Relaxed structures from a DFT study of the D022 Al3Nb(112) / 7.3 F atoms per nm² / D022 Al3Nb(112) junction

They can include metastable forms and reference structures, such as a clean host or a free molecule. Learned potentials proposed many of the starting structures, and made any amorphous part.

The stack (Al87F6Nb29), relaxed in r2SCAN under constraints:
122
Lattice="7.4268 0 0 -2.9747 11.1157 0 0 0 37" pbc="T T F"
Al 1.241 0.658 6.5
Nb 5.944 1.584 6.5
Al 3.221 2.51 6.5
Al 0.497 3.437 6.5
Al 5.201 4.363 6.5
Nb 2.477 5.289 6.5
Al -0.246 6.216 6.5
Al 4.457 7.142 6.5
Al 1.734 8.068 6.5
Nb -0.99 8.995 6.5
Al 3.713 9.921 6.5
Al 0.99 10.847 6.5
Al 6.934 0.526 8.792
Al 4.211 1.453 8.792
Nb 1.487 2.379 8.792
Al 6.191 3.305 8.792
Al 3.467 4.231 8.792
Al 0.744 5.158 8.792
Nb 5.447 6.084 8.792
Al 2.723 7.01 8.792
Al 0 7.937 8.792
Al 4.703 8.863 8.792
Nb 1.98 9.789 8.792
Al -0.744 10.716 8.792
Al -1.746 7.808 11.038
Al 2.983 8.737 11.033
Al 5.204 0.397 11.146
Al 2.492 1.332 11.052
Al -0.287 2.274 11.068
Nb 4.459 3.183 11.126
Al 1.731 4.09 11.11
Al -1.005 5.02 11.079
Al 3.707 5.935 11.085
Nb 0.972 6.879 11.137
Al 0.217 9.677 11.112
Nb -2.488 10.605 11.177
Nb 3.411 0.349 13.327
Al 0.818 1.362 13.256
Al -0.76 6.737 13.287
Nb 3.959 7.64 13.264
Al 1.371 8.669 13.301
Al 2.762 3.091 13.436
Al 4.682 4.901 13.405
Al 2.008 5.816 13.408
Al -1.428 9.36 13.406
Al 5.491 2.044 13.481
Nb -0.027 4.032 13.457
Al 3.291 10.426 13.589
F -0.664 10.119 15.017
F 0.933 8.294 15.059
F 4.327 10.903 15.214
Nb 5.218 6.742 15.638
Al 3.684 1.973 15.694
Al 2.567 7.783 15.707
Al 0.921 2.962 15.784
Al 5.697 3.96 15.758
Nb 3.005 4.785 15.758
Al 0.356 5.688 15.834
Al 1.461 0.327 15.87
F 2.652 9.463 16.26
F 5.108 1.027 16.405
F -1.904 8.7 16.529
Nb 2.006 1.73 18.079
Al 3.999 3.63 18.091
Al 1.314 4.603 18.143
Al 3.247 6.465 18.064
Al 0.472 7.407 18.104
Al 4.743 0.77 18.176
Al -0.632 2.781 18.207
Nb -1.42 5.454 18.162
Al 5.172 8.271 18.252
Al -0.137 10.129 18.321
Al 4.394 11.107 18.307
Nb 2.491 9.165 18.392
Nb 5.001 2.563 20.412
Al 4.244 5.359 20.429
Al 3.004 0.734 20.508
Al 0.293 1.635 20.503
Al 2.275 3.503 20.451
Al -0.444 4.442 20.465
Nb 1.54 6.28 20.463
Al -1.172 7.184 20.487
Nb -1.927 9.967 20.502
Al 2.744 10.895 20.549
Al 3.526 8.094 20.557
Al 0.786 9.043 20.563
Al 1.285 0.591 22.798
Al 5.977 1.529 22.791
Al 3.261 2.444 22.78
Nb 0.545 3.364 22.755
Al 5.248 4.301 22.766
Al 2.523 5.215 22.78
Al -0.201 6.142 22.784
Nb 4.507 7.057 22.792
Al 1.781 7.993 22.817
Al -0.946 8.921 22.808
Al 3.753 9.849 22.814
Nb 1.029 10.788 22.812
Nb 6.969 0.465 25.091
Al 4.246 1.391 25.091
Al 1.522 2.318 25.091
Al 6.225 3.244 25.091
Nb 3.502 4.17 25.091
Al 0.778 5.097 25.091
Al 5.482 6.023 25.091
Al 2.758 6.949 25.091
Nb 0.035 7.876 25.091
Al 4.738 8.802 25.091
Al 2.015 9.728 25.091
Al -0.709 10.654 25.091
Al 5.235 0.334 27.383
Nb 2.512 1.26 27.383
Al -0.212 2.186 27.383
Al 4.492 3.112 27.383
Al 1.768 4.039 27.383
Nb -0.955 4.965 27.383
Al 3.748 5.891 27.383
Al 1.025 6.818 27.383
Al -1.699 7.744 27.383
Nb 3.004 8.67 27.383
Al 0.281 9.597 27.383
Al -2.443 10.523 27.383

The stack (Al96F6Nb32), relaxed in r2SCAN under constraints:
134
Lattice="7.4268 0 0 -2.9747 11.1157 0 0 0 37" pbc="T T F"
Al 1.241 0.658 6.5
Nb 5.944 1.584 6.5
Al 3.221 2.51 6.5
Al 0.497 3.437 6.5
Al 5.201 4.363 6.5
Nb 2.477 5.289 6.5
Al -0.246 6.216 6.5
Al 4.457 7.142 6.5
Al 1.734 8.068 6.5
Nb -0.99 8.995 6.5
Al 3.713 9.921 6.5
Al 0.99 10.847 6.5
Al 6.934 0.526 8.792
Al 4.211 1.453 8.792
Nb 1.487 2.379 8.792
Al 6.191 3.305 8.792
Al 3.467 4.231 8.792
Al 0.744 5.158 8.792
Nb 5.447 6.084 8.792
Al 2.723 7.01 8.792
Al 0 7.937 8.792
Al 4.703 8.863 8.792
Nb 1.98 9.789 8.792
Al -0.744 10.716 8.792
Al 5.188 0.409 11.092
Al 2.47 1.332 11.094
Al -0.255 2.247 11.102
Nb 4.449 3.182 11.104
Al 1.731 4.105 11.097
Al -0.996 5.027 11.091
Al 3.703 5.965 11.081
Nb 0.976 6.883 11.089
Al -1.743 7.821 11.081
Al 2.958 8.744 11.082
Al 0.233 9.674 11.084
Nb -2.49 10.604 11.1
Nb 3.461 0.273 13.402
Al 0.749 1.196 13.42
Al 5.444 2.096 13.403
Al 2.738 3.036 13.411
Nb -0.019 3.986 13.448
Al 4.671 4.912 13.363
Al 1.981 5.837 13.375
Al -0.753 6.765 13.363
Nb 3.939 7.708 13.382
Al 1.215 8.626 13.358
Al -1.5 9.562 13.367
Al 3.188 10.483 13.385
Al 5.632 3.768 15.598
Al 5.05 6.591 15.607
Al 2.157 7.556 15.625
Nb -0.581 8.541 15.605
Al 4.235 9.452 15.616
Al 1.769 0.153 15.746
Al 3.7 1.973 15.744
Al 1.02 2.932 15.727
Nb 2.993 4.791 15.665
Al 0.274 5.777 15.7
Nb 6.43 1.065 15.777
Al 1.529 10.239 15.777
F -0.24 5.182 17.388
F 3.816 5.365 17.795
Nb 1.992 1.918 18.011
Al -2.041 8.23 17.992
Al 4.691 0.911 18.071
Al 4.156 3.655 18.108
Al -0.18 10.066 18.069
Al -2.94 10.992 18.117
Al -0.678 2.582 18.161
Al 1.303 4.629 18.207
F 3.671 7.845 18.392
F 1.619 6.33 18.508
F 1.145 8.893 18.603
F -1.547 6.705 18.814
Al 3.519 8.071 20.27
Nb 3.083 0.696 20.376
Al 2.318 3.465 20.445
Al 0.862 8.938 20.43
Al 0.366 1.605 20.454
Nb 5.13 2.581 20.454
Al -0.389 4.417 20.518
Al -1.063 7.141 20.545
Nb -1.885 9.911 20.457
Al 2.842 10.886 20.486
Al 4.233 5.22 20.673
Nb 1.615 6.139 20.696
Al 1.369 0.501 22.779
Al 6.085 1.435 22.769
Al 3.364 2.377 22.777
Nb 0.638 3.282 22.817
Al 5.366 4.211 22.847
Nb 4.594 6.998 22.764
Al 1.858 7.923 22.798
Al -0.873 8.868 22.8
Al 3.827 9.759 22.771
Nb 1.129 10.696 22.795
Al 2.608 5.133 22.908
Al -0.113 6.076 22.857
Nb 7.068 0.38 25.084
Al 4.349 1.304 25.096
Al 1.624 2.219 25.109
Al 6.327 3.148 25.115
Nb 3.605 4.068 25.116
Al 0.867 5.013 25.133
Al 5.572 5.945 25.112
Al 2.846 6.87 25.116
Nb 0.123 7.802 25.121
Al 4.833 8.723 25.095
Al 2.118 9.637 25.102
Al -0.615 10.571 25.104
Al 5.322 0.26 27.41
Nb 2.598 1.186 27.41
Al -0.125 2.112 27.41
Al 4.578 3.039 27.41
Al 1.854 3.965 27.41
Nb -0.869 4.891 27.41
Al 3.834 5.817 27.41
Al 1.111 6.744 27.41
Al -1.613 7.67 27.41
Nb 3.091 8.596 27.41
Al 0.367 9.523 27.41
Al -2.356 10.449 27.41
Al 3.588 0.128 29.702
Al 0.865 1.054 29.702
Nb 5.568 1.981 29.702
Al 2.844 2.907 29.702
Al 0.121 3.833 29.702
Al 4.824 4.76 29.702
Nb 2.101 5.686 29.702
Al -0.623 6.612 29.702
Al 4.08 7.539 29.702
Al 1.357 8.465 29.702
Nb -1.367 9.391 29.702
Al 3.337 10.317 29.702

The stack (Al87F6Nb29), relaxed in r2SCAN under constraints:
122
Lattice="7.4268 0 0 -2.9747 11.1157 0 0 0 37" pbc="T T F"
Al 1.241 0.658 6.5
Nb 5.944 1.584 6.5
Al 3.221 2.51 6.5
Al 0.497 3.437 6.5
Al 5.201 4.363 6.5
Nb 2.477 5.289 6.5
Al -0.246 6.216 6.5
Al 4.457 7.142 6.5
Al 1.734 8.068 6.5
Nb -0.99 8.995 6.5
Al 3.713 9.921 6.5
Al 0.99 10.847 6.5
Al 6.934 0.526 8.792
Al 4.211 1.453 8.792
Nb 1.487 2.379 8.792
Al 6.191 3.305 8.792
Al 3.467 4.231 8.792
Al 0.744 5.158 8.792
Nb 5.447 6.084 8.792
Al 2.723 7.01 8.792
Al 0 7.937 8.792
Al 4.703 8.863 8.792
Nb 1.98 9.789 8.792
Al -0.744 10.716 8.792
Al 5.192 0.44 11.069
Al 2.453 1.349 11.059
Al -0.265 2.254 11.128
Nb 4.444 3.206 11.101
Al 1.726 4.103 11.105
Al -0.996 5.03 11.096
Al 3.714 5.957 11.101
Nb 0.985 6.878 11.135
Al -1.728 7.824 11.092
Al 2.966 8.733 11.059
Al 0.246 9.68 11.065
Nb -2.494 10.579 11.136
Nb 3.394 0.353 13.289
Al 3.066 10.483 13.333
Al 0.774 1.186 13.405
Al 5.418 2.169 13.417
Al 2.724 3.054 13.412
Al 4.695 4.945 13.416
Al 1.996 5.824 13.446
Al -0.701 6.719 13.384
Nb 3.903 7.692 13.352
Al 1.238 8.659 13.368
Al -1.329 9.459 13.435
Nb 0.015 3.995 13.456
F 7.053 0.189 14.586
F -2.32 8.895 14.899
Al 2.203 0.136 15.73
Al 3.929 1.942 15.658
Al 5.79 3.972 15.724
Al 2.39 7.504 15.696
Al 0.985 2.836 15.787
Nb 3.085 4.689 15.774
Al 0.396 5.676 15.804
Nb 5.102 6.77 15.804
F 1.957 9.194 16.088
F 5.357 1.03 16.467
F -0.555 9.627 16.484
F 4.065 10.213 16.826
Nb 2.169 1.749 18.069
Al 4.12 3.594 18.073
Al 1.416 4.531 18.099
Al 3.35 6.355 18.074
Al 0.63 7.276 18.096
Nb 2.707 9.081 18.139
Al 0.193 0.048 18.162
Al 4.774 0.757 18.169
Al -0.525 2.741 18.174
Nb -1.316 5.412 18.169
Al -0.069 10.06 18.215
Al -2.089 8.067 18.365
Nb 5.125 2.506 20.367
Al 2.395 3.456 20.416
Al -0.313 4.364 20.44
Al 4.368 5.308 20.423
Nb 1.664 6.206 20.43
Al 0.935 8.977 20.442
Nb -1.812 9.907 20.391
Al 2.904 10.845 20.403
Al 3.099 0.709 20.465
Al 0.418 1.598 20.462
Al -1.029 7.099 20.513
Al 3.615 8.055 20.494
Al 1.408 0.527 22.74
Al 6.099 1.462 22.734
Al 3.384 2.38 22.729
Nb 0.667 3.299 22.716
Al 5.368 4.237 22.728
Al 2.646 5.151 22.74
Nb 4.626 7 22.736
Al 1.896 7.935 22.747
Al -0.829 8.868 22.749
Al 3.869 9.79 22.736
Nb 1.158 10.715 22.712
Al -0.071 6.072 22.759
Nb 7.092 0.401 25.032
Al 4.369 1.327 25.032
Al 1.645 2.254 25.032
Al 6.348 3.18 25.032
Nb 3.625 4.106 25.032
Al 0.901 5.033 25.032
Al 5.605 5.959 25.032
Al 2.881 6.885 25.032
Nb 0.158 7.811 25.032
Al 4.861 8.738 25.032
Al 2.138 9.664 25.032
Al -0.586 10.59 25.032
Al 5.359 0.269 27.324
Nb 2.635 1.196 27.324
Al -0.088 2.122 27.324
Al 4.615 3.048 27.324
Al 1.891 3.975 27.324
Nb -0.832 4.901 27.324
Al 3.871 5.827 27.324
Al 1.148 6.754 27.324
Al -1.576 7.68 27.324
Nb 3.127 8.606 27.324
Al 0.404 9.533 27.324
Al -2.32 10.459 27.324

The stack (Al87F6Nb29), relaxed in r2SCAN under constraints:
122
Lattice="7.4268 0 0 -2.9747 11.1157 0 0 0 37" pbc="T T F"
Al 1.241 0.658 6.5
Nb 5.944 1.584 6.5
Al 3.221 2.51 6.5
Al 0.497 3.437 6.5
Al 5.201 4.363 6.5
Nb 2.477 5.289 6.5
Al -0.246 6.216 6.5
Al 4.457 7.142 6.5
Al 1.734 8.068 6.5
Nb -0.99 8.995 6.5
Al 3.713 9.921 6.5
Al 0.99 10.847 6.5
Al 6.934 0.526 8.792
Al 4.211 1.453 8.792
Nb 1.487 2.379 8.792
Al 6.191 3.305 8.792
Al 3.467 4.231 8.792
Al 0.744 5.158 8.792
Nb 5.447 6.084 8.792
Al 2.723 7.01 8.792
Al 0 7.937 8.792
Al 4.703 8.863 8.792
Nb 1.98 9.789 8.792
Al -0.744 10.716 8.792
Al 2.473 1.348 11.034
Al 5.211 0.417 11.058
Al -0.281 2.282 11.097
Nb 4.45 3.186 11.131
Al 1.726 4.102 11.138
Al -1.018 5.037 11.122
Al 3.7 5.948 11.11
Nb 0.963 6.877 11.132
Al -1.747 7.824 11.093
Al 2.956 8.73 11.051
Al 0.236 9.689 11.067
Nb -2.484 10.603 11.174
Nb 3.496 0.339 13.223
Al 0.816 1.289 13.302
Nb 3.885 7.662 13.339
Al 1.222 8.64 13.319
Al 3.125 10.416 13.309
Al 4.687 4.943 13.448
Al -0.767 6.761 13.393
Al 5.499 2.094 13.491
Al 2.76 3.065 13.468
Nb -0.004 4.044 13.506
Al 1.966 5.851 13.464
Al -1.417 9.389 13.555
F 0.48 0.637 14.996
F 3.08 0.219 15.416
F -1.429 9.506 15.464
Al 2.53 7.804 15.693
Al 3.632 2.015 15.817
Al 5.743 4.112 15.802
Nb 3.079 4.875 15.839
Al 0.4 5.875 15.863
Nb 5.17 6.961 15.857
Al 0.893 3.065 15.966
F 1.925 9.398 16.214
Al -1.513 11.087 16.321
F 5.111 1.195 16.481
F 4.172 10.515 16.862
Al 3.267 6.572 18.134
Al 0.446 7.541 18.128
Al 3.991 3.754 18.208
Al 1.32 4.732 18.222
Al 4.666 0.929 18.293
Nb 2.018 1.881 18.276
Al -0.63 2.918 18.326
Nb -1.426 5.565 18.253
Nb 2.538 9.296 18.33
Al -2.171 8.343 18.413
Al 7.304 0.261 18.491
Al -0.191 10.225 18.48
Nb 4.995 2.696 20.528
Al 4.234 5.491 20.533
Nb 1.531 6.412 20.534
Al 2.986 0.86 20.635
Al 2.266 3.643 20.565
Al -0.449 4.576 20.576
Al -1.176 7.3 20.61
Al 3.516 8.217 20.594
Al 0.806 9.163 20.643
Nb -1.965 10.107 20.619
Al 2.731 11.025 20.635
Al 0.292 1.798 20.658
Al 1.268 0.716 22.914
Al 5.96 1.664 22.905
Al 3.244 2.576 22.888
Nb 0.532 3.504 22.87
Al 5.231 4.436 22.872
Al 2.511 5.352 22.873
Al -0.209 6.273 22.895
Nb 4.493 7.19 22.877
Al 1.775 8.121 22.906
Al -0.965 9.053 22.914
Al 3.742 9.978 22.905
Nb 1.02 10.907 22.9
Nb 6.956 0.597 25.192
Al 4.233 1.523 25.192
Al 1.509 2.45 25.192
Al 6.212 3.376 25.192
Nb 3.489 4.302 25.192
Al 0.765 5.228 25.192
Al 5.469 6.155 25.192
Al 2.745 7.081 25.192
Nb 0.022 8.007 25.192
Al 4.725 8.934 25.192
Al 2.001 9.86 25.192
Al -0.722 10.786 25.192
Al 5.222 0.465 27.484
Nb 2.499 1.392 27.484
Al -0.225 2.318 27.484
Al 4.479 3.244 27.484
Al 1.755 4.171 27.484
Nb -0.968 5.097 27.484
Al 3.735 6.023 27.484
Al 1.012 6.95 27.484
Al -1.712 7.876 27.484
Nb 2.991 8.802 27.484
Al 0.268 9.728 27.484
Al -2.456 10.655 27.484

The stack (Al96F6Nb32), relaxed in r2SCAN under constraints:
134
Lattice="7.4268 0 0 -2.9747 11.1157 0 0 0 37" pbc="T T F"
Al 1.241 0.658 6.5
Nb 5.944 1.584 6.5
Al 3.221 2.51 6.5
Al 0.497 3.437 6.5
Al 5.201 4.363 6.5
Nb 2.477 5.289 6.5
Al -0.246 6.216 6.5
Al 4.457 7.142 6.5
Al 1.734 8.068 6.5
Nb -0.99 8.995 6.5
Al 3.713 9.921 6.5
Al 0.99 10.847 6.5
Al 6.934 0.526 8.792
Al 4.211 1.453 8.792
Nb 1.487 2.379 8.792
Al 6.191 3.305 8.792
Al 3.467 4.231 8.792
Al 0.744 5.158 8.792
Nb 5.447 6.084 8.792
Al 2.723 7.01 8.792
Al 0 7.937 8.792
Al 4.703 8.863 8.792
Nb 1.98 9.789 8.792
Al -0.744 10.716 8.792
Al 5.186 0.409 11.078
Al 2.472 1.328 11.08
Al -0.259 2.252 11.091
Nb 4.449 3.185 11.084
Al 1.729 4.111 11.083
Al -0.997 5.035 11.085
Al 3.701 5.972 11.083
Nb 0.979 6.888 11.103
Al -1.741 7.822 11.086
Al 2.954 8.739 11.111
Al 0.252 9.652 11.116
Nb -2.492 10.599 11.093
Al 4.689 4.907 13.338
Al -1.475 9.534 13.332
Nb 3.452 0.268 13.38
Al 0.737 1.183 13.384
Al 5.422 2.104 13.38
Al 2.723 3.032 13.36
Nb -0.026 3.967 13.412
Al 1.98 5.839 13.362
Al -0.757 6.785 13.376
Al 3.168 10.486 13.355
Nb 3.952 7.714 13.454
Al 1.253 8.591 13.526
Nb 2.987 4.694 15.545
Al 5.614 3.748 15.588
Al 0.324 5.705 15.569
Al 4.238 9.512 15.552
Al 1.724 0.179 15.705
Al 3.687 1.962 15.686
Al 1 2.888 15.67
Al 5.092 6.496 15.658
Nb -0.606 8.58 15.658
Nb 6.415 1.075 15.757
Al 1.486 10.347 15.754
Al 2.536 7.231 16.203
F 1.067 7.815 16.988
F -0.112 5.317 17.335
F 3.507 7.914 17.691
Al 1.507 4.706 17.913
Nb 2.004 1.986 18.006
Al 4.202 3.888 17.991
Al -2.152 8.363 17.999
Al -0.313 10.282 18.038
Al 4.674 0.992 18.059
Al -0.675 2.688 18.145
Al 4.432 11.102 18.117
F 1.802 6.264 18.639
F -1.32 6.972 18.723
F 4.254 5.53 18.786
Nb 3.037 0.711 20.37
Al 0.332 1.635 20.445
Nb 5.095 2.568 20.436
Al 2.283 3.505 20.439
Nb -1.968 9.926 20.435
Al -0.413 4.45 20.49
Al -1.067 7.164 20.525
Al 3.418 8.216 20.507
Al 0.793 9.022 20.5
Al 2.784 10.924 20.471
Al 4.239 5.279 20.597
Nb 1.568 6.224 20.748
Al 1.324 0.529 22.773
Al 6.04 1.468 22.77
Al 3.326 2.394 22.766
Nb 0.598 3.305 22.807
Al 5.326 4.232 22.815
Nb 4.551 7.018 22.763
Al -0.917 8.886 22.797
Al 3.783 9.8 22.793
Nb 1.076 10.724 22.808
Al 2.579 5.148 22.886
Al -0.168 6.101 22.866
Al 1.797 7.952 22.859
Nb 7.023 0.403 25.076
Al 4.303 1.332 25.097
Al 1.578 2.249 25.108
Al 6.282 3.176 25.106
Nb 3.564 4.093 25.104
Al 0.828 5.036 25.13
Al 5.532 5.966 25.11
Al 2.809 6.888 25.125
Nb 0.077 7.826 25.126
Al 4.787 8.746 25.1
Al 2.07 9.665 25.114
Al -0.662 10.597 25.105
Al 5.277 0.282 27.409
Nb 2.554 1.209 27.409
Al -0.17 2.135 27.409
Al 4.534 3.061 27.409
Al 1.81 3.988 27.409
Nb -0.913 4.914 27.409
Al 3.79 5.84 27.409
Al 1.066 6.767 27.409
Al -1.657 7.693 27.409
Nb 3.046 8.619 27.409
Al 0.323 9.545 27.409
Al -2.401 10.472 27.409
Al 3.544 0.151 29.701
Al 0.82 1.077 29.701
Nb 5.524 2.003 29.701
Al 2.8 2.93 29.701
Al 0.077 3.856 29.701
Al 4.78 4.782 29.701
Nb 2.056 5.709 29.701
Al -0.667 6.635 29.701
Al 4.036 7.561 29.701
Al 1.313 8.488 29.701
Nb -1.411 9.414 29.701
Al 3.292 10.34 29.701

The stack (Al96F6Nb32, net moment 0.7 μB), relaxed in r2SCAN under constraints:
134
Lattice="7.4268 0 0 -2.9747 11.1157 0 0 0 37" pbc="T T F"
Al 1.241 0.658 6.5
Nb 5.944 1.584 6.5
Al 3.221 2.51 6.5
Al 0.497 3.437 6.5
Al 5.201 4.363 6.5
Nb 2.477 5.289 6.5
Al -0.246 6.216 6.5
Al 4.457 7.142 6.5
Al 1.734 8.068 6.5
Nb -0.99 8.995 6.5
Al 3.713 9.921 6.5
Al 0.99 10.847 6.5
Al 6.934 0.526 8.792
Al 4.211 1.453 8.792
Nb 1.487 2.379 8.792
Al 6.191 3.305 8.792
Al 3.467 4.231 8.792
Al 0.744 5.158 8.792
Nb 5.447 6.084 8.792
Al 2.723 7.01 8.792
Al 0 7.937 8.792
Al 4.703 8.863 8.792
Nb 1.98 9.789 8.792
Al -0.744 10.716 8.792
Al 5.188 0.409 11.092
Al 2.469 1.334 11.098
Al -0.259 2.25 11.105
Nb 4.447 3.18 11.097
Al 1.725 4.107 11.094
Al -1.002 5.033 11.097
Al 3.699 5.965 11.079
Nb 0.975 6.888 11.083
Al -1.742 7.821 11.083
Al 2.957 8.745 11.086
Al 0.237 9.669 11.093
Nb -2.489 10.605 11.1
Nb 3.462 0.265 13.405
Al 0.749 1.195 13.423
Al 5.434 2.1 13.405
Al 2.727 3.048 13.395
Nb -0.032 3.988 13.443
Al 4.676 4.922 13.361
Al 1.964 5.848 13.359
Al -0.782 6.77 13.377
Nb 3.943 7.706 13.379
Al 1.226 8.611 13.387
Al -1.496 9.557 13.366
Al 3.187 10.481 13.382
Al 5.598 3.794 15.595
Nb 2.971 4.754 15.578
Nb -0.588 8.547 15.61
Al 4.238 9.464 15.611
Al 3.702 1.97 15.717
Al 1.011 2.923 15.717
Al 0.245 5.786 15.672
Al 4.935 6.622 15.743
Al 2.208 7.481 15.7
Al 1.772 0.159 15.758
Nb 6.435 1.083 15.785
Al 1.55 10.224 15.778
F -0.138 5.246 17.419
Nb 2.046 1.982 18.028
Al 4.233 3.878 18.001
Al 1.523 4.778 18.027
Al -1.989 8.349 17.995
Al 4.731 1.038 18.082
Al -0.142 10.185 18.083
Al -2.921 11.08 18.135
Al -0.625 2.7 18.172
F 3.774 7.917 18.506
F 1.742 6.428 18.595
F 1.16 8.977 18.601
F 4.356 5.514 18.778
F -1.186 6.995 18.82
Nb 3.133 0.781 20.402
Al 3.565 8.232 20.351
Al 0.927 9.066 20.444
Al 0.424 1.698 20.466
Nb 5.189 2.629 20.48
Al 2.371 3.555 20.455
Al -0.318 4.488 20.52
Nb -1.827 10.038 20.483
Al 2.892 10.994 20.512
Al 4.337 5.31 20.6
Al -0.968 7.248 20.606
Nb 1.664 6.248 20.737
Nb 4.644 7.091 22.745
Al 1.427 0.604 22.801
Al 6.151 1.53 22.798
Al 3.425 2.465 22.789
Nb 0.695 3.382 22.837
Al 5.424 4.302 22.836
Al 1.906 8.025 22.825
Al -0.819 8.973 22.822
Al 3.884 9.863 22.797
Nb 1.187 10.799 22.828
Al 2.682 5.211 22.901
Al -0.055 6.164 22.889
Nb 7.125 0.477 25.106
Al 4.406 1.404 25.114
Al 1.684 2.318 25.126
Al 6.382 3.25 25.127
Nb 3.665 4.169 25.127
Al 0.931 5.109 25.15
Al 5.63 6.041 25.121
Al 2.903 6.965 25.128
Nb 0.178 7.898 25.14
Al 4.889 8.821 25.113
Al 2.176 9.732 25.124
Al -0.558 10.669 25.123
Al 5.378 0.356 27.427
Nb 2.655 1.282 27.427
Al -0.069 2.208 27.427
Al 4.635 3.134 27.427
Al 1.911 4.061 27.427
Nb -0.812 4.987 27.427
Al 3.891 5.913 27.427
Al 1.168 6.84 27.427
Al -1.556 7.766 27.427
Nb 3.147 8.692 27.427
Al 0.424 9.619 27.427
Al -2.3 10.545 27.427
Al 3.645 0.224 29.719
Al 0.921 1.15 29.719
Nb 5.625 2.077 29.719
Al 2.901 3.003 29.719
Al 0.178 3.929 29.719
Al 4.881 4.855 29.719
Nb 2.157 5.782 29.719
Al -0.566 6.708 29.719
Al 4.137 7.634 29.719
Al 1.414 8.561 29.719
Nb -1.31 9.487 29.719
Al 3.394 10.413 29.719

The stack (Al87F6Nb29, net moment 0.9 μB), relaxed in r2SCAN under constraints:
122
Lattice="7.4268 0 0 -2.9747 11.1157 0 0 0 37" pbc="T T F"
Al 1.241 0.658 6.5
Nb 5.944 1.584 6.5
Al 3.221 2.51 6.5
Al 0.497 3.437 6.5
Al 5.201 4.363 6.5
Nb 2.477 5.289 6.5
Al -0.246 6.216 6.5
Al 4.457 7.142 6.5
Al 1.734 8.068 6.5
Nb -0.99 8.995 6.5
Al 3.713 9.921 6.5
Al 0.99 10.847 6.5
Al 6.934 0.526 8.792
Al 4.211 1.453 8.792
Nb 1.487 2.379 8.792
Al 6.191 3.305 8.792
Al 3.467 4.231 8.792
Al 0.744 5.158 8.792
Nb 5.447 6.084 8.792
Al 2.723 7.01 8.792
Al 0 7.937 8.792
Al 4.703 8.863 8.792
Nb 1.98 9.789 8.792
Al -0.744 10.716 8.792
Al 5.194 0.411 11.095
Al 2.464 1.356 11.075
Al -0.27 2.269 11.103
Nb 4.459 3.182 11.132
Al 1.735 4.102 11.125
Al -0.992 5.01 11.085
Al 3.717 5.944 11.09
Al -1.751 7.828 11.051
Al 2.958 8.76 11.058
Al 0.218 9.677 11.096
Nb -2.485 10.604 11.112
Nb 0.97 6.886 11.156
Nb 3.389 0.335 13.313
Al 0.773 1.247 13.342
Al -0.758 6.747 13.265
Nb 3.966 7.655 13.267
Al 4.693 4.871 13.404
Al 2.028 5.804 13.422
Al 1.265 8.701 13.39
Al 3.201 10.423 13.384
Al 5.518 2.024 13.505
Al 2.749 3.052 13.462
Nb -0.01 4.026 13.5
Al -1.465 9.492 13.487
F 0.978 8.19 15.144
Nb 5.278 6.647 15.568
Al 2.026 0.144 15.714
Al 3.814 1.981 15.744
Al 1.051 2.86 15.841
Al 5.784 3.925 15.781
Nb 3.085 4.795 15.785
Al 2.619 7.749 15.76
Al 0.427 5.632 15.879
F -2.618 10.825 16.218
F 2.77 9.429 16.296
F 5.284 1.061 16.427
F -2.018 8.472 16.544
F -0.142 9.899 16.519
Al 0.158 0.033 18.052
Al 4.152 3.669 18.138
Al 3.373 6.456 18.136
Al 4.915 0.828 18.222
Nb 2.208 1.857 18.183
Al 1.463 4.608 18.194
Nb -1.264 5.446 18.199
Al 0.66 7.373 18.195
Al -0.464 2.789 18.255
Al -2.086 8.186 18.315
Al 0.036 10.165 18.298
Nb 2.669 9.155 18.421
Nb -1.778 9.991 20.439
Al 3.164 0.769 20.526
Al 0.46 1.651 20.502
Nb 5.17 2.594 20.465
Al 2.435 3.527 20.493
Al -0.275 4.447 20.508
Al 4.41 5.377 20.476
Nb 1.7 6.301 20.525
Al -1.004 7.195 20.543
Al 2.929 10.926 20.535
Al 3.681 8.123 20.6
Al 0.945 9.071 20.574
Al 1.444 0.615 22.81
Al 6.149 1.536 22.807
Al 3.422 2.464 22.809
Nb 0.704 3.385 22.803
Al 5.41 4.319 22.801
Al 2.686 5.231 22.814
Al -0.039 6.161 22.825
Nb 4.667 7.083 22.826
Al 1.934 8.02 22.842
Al -0.792 8.952 22.816
Al 3.909 9.874 22.827
Nb 1.186 10.808 22.833
Nb 7.127 0.487 25.117
Al 4.404 1.413 25.117
Al 1.68 2.339 25.117
Al 6.384 3.266 25.117
Nb 3.66 4.192 25.117
Al 0.937 5.118 25.117
Al 5.64 6.044 25.117
Al 2.917 6.971 25.117
Nb 0.193 7.897 25.117
Al 4.896 8.823 25.117
Al 2.173 9.75 25.117
Al -0.551 10.676 25.117
Al 5.394 0.355 27.409
Nb 2.67 1.281 27.409
Al -0.053 2.208 27.409
Al 4.65 3.134 27.409
Al 1.927 4.06 27.409
Nb -0.797 4.987 27.409
Al 3.906 5.913 27.409
Al 1.183 6.839 27.409
Al -1.541 7.765 27.409
Nb 3.163 8.692 27.409
Al 0.439 9.618 27.409
Al -2.284 10.544 27.409
